Relaxed structures: Fm-3m Ag(110) on P21/m Bi2In4S9(001)

4 cells of Ag(110) on 1 of Bi2In4S9(001), with [001] along [010]; the film is strained by −3.6% and −3.9% in the plane and +4.7% along its normal. The learned potential PET-MAD placed the film on the substrate, for up to three pairs of terminations. DFT then relaxed up to 6 Å on each side of the interface, with the rest of the substrate held and the rest of the film rigid, and the same atoms of each slab alone.

The interface (Ag32Bi8In16S36), relaxed in r2SCAN+rVV10:
92
Lattice="3.9248 0 0 0 11.127 0 0 0 57.6" pbc="T T F"
S 2.934 2.212 7.095
S 0.987 8.761 7.61
In 0.974 3.622 7.977
S 2.939 5.414 8.393
Bi 0.988 0.069 8.51
In 2.947 7.975 9.21
S 2.95 10.498 10.169
S 0.979 2.996 10.453
In 2.941 4.548 10.838
S 0.984 7.207 10.759
Bi 0.981 10.96 12.884
S 2.944 1.674 13.229
S 2.944 5.205 13.214
In 0.981 6.854 13.257
S 2.944 8.853 13.606
S 0.981 10.969 15.472
In 2.944 1.841 15.822
S 0.981 7.021 15.849
S 0.981 3.49 15.864
Bi 2.944 8.863 16.195
In 0.981 4.766 17.949
S 2.944 0.719 18.068
S 2.944 6.057 18.738
S 0.981 9.226 19.591
In 0.981 0.733 19.674
S 0.981 3.285 20.062
In 2.944 4.758 21.086
Bi 2.944 8.914 21.392
S 2.944 0.433 21.567
S 0.981 6.323 21.909
S 2.944 3.588 23.368
S 0.981 9.478 23.71
Bi 0.981 0.997 23.885
In 0.981 5.153 24.19
S 2.944 6.626 25.215
In 2.944 9.178 25.602
S 2.944 0.685 25.686
S 0.981 3.854 26.539
S 0.981 9.192 27.209
In 2.944 5.145 27.328
Bi 0.981 1.049 29.082
S 2.944 2.89 29.428
S 2.944 6.421 29.413
In 0.981 8.07 29.455
S 2.944 10.069 29.805
S 0.981 1.058 31.671
In 2.944 3.057 32.02
S 0.981 8.237 32.048
S 0.981 4.706 32.062
Bi 2.944 10.078 32.393
In 0.98 5.4 34.431
S 2.953 2.638 34.479
S 0.999 10.442 34.973
S 2.944 6.848 35.158
In 0.994 1.726 35.884
S 0.985 4.268 36.743
Bi 2.963 9.639 36.695
S 2.96 1.046 37.567
In 2.944 5.713 37.585
S 1.005 8.961 38.667
Ag 2.985 7.364 39.856
Ag 2.988 1.9 39.959
Ag 2.984 10.253 40.038
Ag 2.99 4.646 40.123
Ag 1.025 0.495 41.496
Ag 1.026 3.254 41.491
Ag 1.027 6.069 41.525
Ag 1.025 8.819 41.51
Ag 2.989 1.877 42.992
Ag 2.99 4.663 43.043
Ag 2.989 7.453 43.009
Ag 2.988 10.233 43.016
Ag 1.027 0.492 44.526
Ag 1.028 3.269 44.518
Ag 1.027 6.062 44.531
Ag 1.027 8.842 44.521
Ag 2.989 1.884 46.035
Ag 2.989 4.665 46.035
Ag 2.989 7.447 46.035
Ag 2.989 10.229 46.035
Ag 1.024 0.495 47.535
Ag 1.024 3.277 47.535
Ag 1.024 6.058 47.535
Ag 1.024 8.84 47.535
Ag 2.985 1.882 49.078
Ag 2.985 4.664 49.078
Ag 2.985 7.446 49.078
Ag 2.985 10.227 49.078
Ag 1.02 0.491 50.518
Ag 1.02 3.273 50.518
Ag 1.02 6.055 50.518
Ag 1.02 8.836 50.518

The strained slab of Fm-3m Ag(110) alone (Ag32), relaxed in r2SCAN+rVV10:
32
Lattice="3.9248 0 0 0 11.127 0 0 0 24" pbc="T T F"
Ag 2.99 1.895 6.76
Ag 2.99 4.676 6.76
Ag 2.99 7.458 6.76
Ag 2.99 10.24 6.76
Ag 1.029 0.503 8.199
Ag 1.029 3.285 8.199
Ag 1.029 6.067 8.199
Ag 1.029 8.849 8.199
Ag 2.993 1.895 9.742
Ag 2.993 4.676 9.742
Ag 2.993 7.458 9.742
Ag 2.993 10.24 9.742
Ag 1.032 0.503 11.242
Ag 1.032 3.285 11.242
Ag 1.032 6.067 11.242
Ag 1.032 8.848 11.242
Ag 2.995 1.893 12.758
Ag 2.995 4.675 12.758
Ag 2.995 7.457 12.758
Ag 2.995 10.238 12.758
Ag 1.03 0.504 14.258
Ag 1.03 3.286 14.258
Ag 1.03 6.068 14.258
Ag 1.03 8.85 14.258
Ag 2.99 1.892 15.801
Ag 2.99 4.673 15.801
Ag 2.99 7.455 15.801
Ag 2.99 10.237 15.801
Ag 1.026 0.501 17.24
Ag 1.026 3.283 17.24
Ag 1.026 6.064 17.24
Ag 1.026 8.846 17.24

The interface (Ag32Bi8In16S36), relaxed in r2SCAN+rVV10:
92
Lattice="3.9248 0 0 0 11.127 0 0 0 57.6" pbc="T T F"
S 2.253 0.038 7.077
In 1.527 2.415 7.523
S 3.44 3.932 7.499
In 0.333 10.594 8.726
S 0.827 8.088 8.835
S 0.979 1.736 9.868
In 3.086 3.481 10.345
Bi 2.799 7.756 10.679
S 2.897 10.298 10.911
S 1.104 5.033 11.035
S 2.944 2.372 12.652
S 0.981 8.262 12.994
Bi 0.981 10.908 13.169
In 0.981 3.938 13.475
S 2.944 5.41 14.499
In 2.944 7.962 14.887
S 2.944 10.596 14.97
S 0.981 2.639 15.824
S 0.981 7.976 16.493
In 2.944 3.929 16.612
Bi 0.981 10.96 18.366
S 2.944 1.674 18.712
S 2.944 5.205 18.697
In 0.981 6.854 18.739
S 2.944 8.853 19.089
S 0.981 10.969 20.955
In 2.944 1.841 21.305
S 0.981 3.49 21.347
S 0.981 7.021 21.332
Bi 2.944 8.863 21.677
In 0.981 4.766 23.431
S 2.944 0.719 23.55
S 2.944 6.057 24.22
S 0.981 9.226 25.073
In 0.981 0.733 25.157
S 0.981 3.285 25.545
In 2.944 4.758 26.569
Bi 2.944 8.914 26.875
S 2.944 0.433 27.05
S 0.981 6.323 27.392
S 2.944 3.588 28.85
S 0.981 9.478 29.192
Bi 0.981 0.997 29.368
In 0.981 5.153 29.673
S 2.944 6.626 30.697
In 2.944 9.178 31.085
S 2.944 0.685 31.169
S 0.981 3.854 32.022
S 0.981 9.192 32.692
In 2.944 5.145 32.811
Bi 0.981 0.9 34.55
S 2.944 2.819 34.775
S 2.945 6.401 34.923
In 0.983 8.067 34.936
S 2.945 10.094 35.201
In 2.95 3.119 37.245
S 0.982 1.134 37.332
S 0.985 8.206 37.579
S 0.988 4.61 37.841
Bi 2.95 10.061 37.944
Ag 0.993 6.229 39.935
Ag 0.992 0.658 40.074
Ag 0.994 3.417 40.103
Ag 0.992 8.98 40.2
Ag 2.955 2.05 41.549
Ag 2.955 7.569 41.543
Ag 2.955 10.392 41.543
Ag 2.956 4.84 41.551
Ag 0.993 6.214 43.045
Ag 0.993 0.652 43.072
Ag 0.993 3.436 43.062
Ag 0.993 8.992 43.096
Ag 2.956 2.047 44.576
Ag 2.956 4.827 44.574
Ag 2.956 7.6 44.582
Ag 2.956 10.391 44.57
Ag 0.993 0.653 46.091
Ag 0.993 3.435 46.091
Ag 0.993 6.216 46.091
Ag 0.993 8.998 46.091
Ag 2.953 2.046 47.591
Ag 2.953 4.828 47.591
Ag 2.953 7.609 47.591
Ag 2.953 10.391 47.591
Ag 0.989 0.651 49.134
Ag 0.989 3.433 49.134
Ag 0.989 6.215 49.134
Ag 0.989 8.997 49.134
Ag 2.949 2.042 50.574
Ag 2.949 4.824 50.574
Ag 2.949 7.606 50.574
Ag 2.949 10.388 50.574

The interface (Ag32Bi8In16S36), relaxed in r2SCAN+rVV10:
92
Lattice="3.9248 0 0 0 11.127 0 0 0 64" pbc="T T F"
Bi 0.971 10.991 7.408
S 2.934 1.51 7.769
S 0.973 10.216 9.772
In 2.935 0.742 10.674
S 0.974 2.454 10.695
S 2.941 10.638 12.833
In 0.979 3.542 12.865
S 2.941 4.879 13.531
S 0.98 8.017 14.447
In 0.979 10.613 14.46
S 0.981 2.07 14.894
In 2.944 3.542 15.918
Bi 2.944 7.698 16.223
S 2.944 10.344 16.398
S 0.981 5.108 16.741
S 2.944 2.372 18.199
S 0.981 8.262 18.541
Bi 0.981 10.908 18.716
In 0.981 3.938 19.022
S 2.944 5.41 20.046
In 2.944 7.962 20.434
S 2.944 10.596 20.518
S 0.981 2.639 21.371
S 0.981 7.976 22.041
In 2.944 3.929 22.16
Bi 0.981 10.96 23.913
S 2.944 5.205 24.244
S 2.944 1.674 24.259
In 0.981 6.854 24.286
S 2.944 8.853 24.636
S 0.981 10.969 26.502
In 2.944 1.841 26.852
S 0.981 3.49 26.894
S 0.981 7.021 26.879
Bi 2.944 8.863 27.225
In 0.981 4.766 28.979
S 2.944 0.719 29.098
S 2.944 6.057 29.767
S 0.981 9.226 30.621
In 0.981 0.733 30.704
S 0.981 3.285 31.092
In 2.944 4.758 32.116
Bi 2.944 8.914 32.422
S 2.944 0.433 32.597
S 0.981 6.323 32.939
S 2.944 3.588 34.398
S 0.981 9.478 34.74
Bi 0.981 0.997 34.915
In 0.981 5.153 35.22
S 2.944 6.692 36.196
S 2.944 0.714 36.69
In 2.945 9.254 36.671
S 0.982 3.88 37.614
In 2.944 5.239 38.24
S 0.982 9.273 38.313
S 2.945 6.287 40.436
In 0.983 8.016 40.425
S 2.947 9.538 41.479
S 0.985 6.883 43.584
Bi 2.947 8.685 43.873
Ag 0.985 1.263 46.039
Ag 0.985 4.037 46.092
Ag 0.985 6.816 46.125
Ag 0.985 9.644 46.144
Ag 2.948 2.658 47.51
Ag 2.948 5.426 47.581
Ag 2.948 8.222 47.618
Ag 2.948 11.024 47.552
Ag 0.986 1.278 49.082
Ag 0.985 4.047 49.086
Ag 0.985 6.827 49.086
Ag 0.985 9.621 49.108
Ag 2.948 2.663 50.575
Ag 2.948 5.441 50.605
Ag 2.948 8.225 50.615
Ag 2.948 11.013 50.579
Ag 0.986 1.272 52.111
Ag 0.986 4.054 52.111
Ag 0.986 6.835 52.111
Ag 0.986 9.617 52.111
Ag 2.945 2.665 53.611
Ag 2.945 5.447 53.611
Ag 2.945 8.229 53.611
Ag 2.945 11.01 53.611
Ag 0.981 1.27 55.153
Ag 0.981 4.052 55.153
Ag 0.981 6.834 55.153
Ag 0.981 9.616 55.153
Ag 2.941 2.661 56.593
Ag 2.941 5.443 56.593
Ag 2.941 8.225 56.593
Ag 2.941 11.007 56.593
